Relaxed structures from a DFT study of the aqueous cleavage of the Si-Si bond of Si(SiH3)(SnH3)(OH)-SiH3 (a cluster model of SiGeSn) by water; 3 further explicit waters

They can include metastable forms and fragments. Learned potentials proposed many of the starting structures.

The reactants' complex (18 H, 5 O, 3 Si and 1 Sn atoms, singlet), relaxed in B3LYP-D4 in a continuum of water:
27
pbc="F F F"
O 0.432 -0.252 -1.281
Si -1.141 -0.361 -0.721
Si -1.954 -2.555 -0.964
Sn -1.335 0.304 1.783
Si -2.417 1.14 -1.994
O 2.156 2.174 1.427
O 2.547 -0.434 2.174
O 1.694 2.172 -1.277
O 2.217 -1.82 -0.134
H 1.255 1.29 -1.36
H -1.11 -3.512 -0.199
H -3.344 -2.628 -0.438
H -1.963 -2.98 -2.39
H -2.969 0.202 2.312
H -0.813 1.919 2.073
H -0.411 -0.721 2.811
H -3.833 1.065 -1.548
H -1.935 2.535 -1.81
H -2.356 0.809 -3.444
H 2.413 0.513 1.91
H 1.284 2.393 1.794
H 2.361 -1.362 0.738
H 1.758 -0.648 2.697
H 2.493 2.112 -1.822
H 2.023 2.204 0.446
H 1.107 -0.874 -0.871
H 1.841 -2.685 0.09

The products' complex (18 H, 5 O, 3 Si and 1 Sn atoms, singlet), relaxed in B3LYP-D4 in a continuum of water:
27
pbc="F F F"
O 1.59 -0.061 -0.145
Si 0.476 1.153 -0.076
Si 1.094 2.717 -1.715
Sn -1.92 0.206 -0.452
Si 1.263 -1.459 -3.203
O -1.171 0.917 3.255
O 1.012 -2.364 1.078
O -1.133 -1.807 2.659
O 0.507 1.955 1.373
H 1.393 -0.927 0.311
H 0.963 2.132 -3.075
H 0.207 3.909 -1.635
H 2.502 3.17 -1.535
H -3.009 0.655 0.808
H -2.618 0.792 -1.915
H -1.964 -1.512 -0.554
H 0.036 -0.677 -2.924
H 2.447 -0.567 -3.187
H 1.419 -2.535 -2.197
H -1.012 1.149 4.184
H -2.064 1.247 3.059
H 1.731 -2.657 1.659
H 0.249 -2.175 1.684
H -1.916 -1.951 2.105
H -1.162 -0.849 2.885
H -0.065 1.612 2.103
H 1.144 -2.074 -4.551

An intermediate (18 H, 5 O, 3 Si and 1 Sn atoms, singlet), relaxed in B3LYP-D4 in a continuum of water:
27
pbc="F F F"
O 1.17 0.623 -0.786
Si 0.164 -0.721 -0.56
Si 1.341 -2.666 -1.176
Sn -1.912 -0.189 -1.997
Si 1.679 -2.576 2.719
O -0.333 -0.786 1.016
O 0.206 2.852 0.235
O -0.967 1.623 2.122
O -1.557 3.786 -1.382
H 2.111 0.538 -0.557
H 2.703 -2.716 -0.583
H 0.58 -3.873 -0.764
H 1.481 -2.685 -2.659
H -2.84 1.079 -1.292
H -2.944 -1.554 -2.134
H -1.485 0.309 -3.584
H 1.548 -2.76 4.226
H 1.855 -4.04 2.34
H 3.147 -2.171 2.681
H -2.16 3.053 -1.6
H -0.814 0.696 1.801
H -0.481 3.233 -0.425
H 0.645 2.062 -0.214
H -0.315 2.441 1.036
H -1.93 1.742 2.13
H -1.182 4.064 -2.234
H 0.291 -1.363 1.641
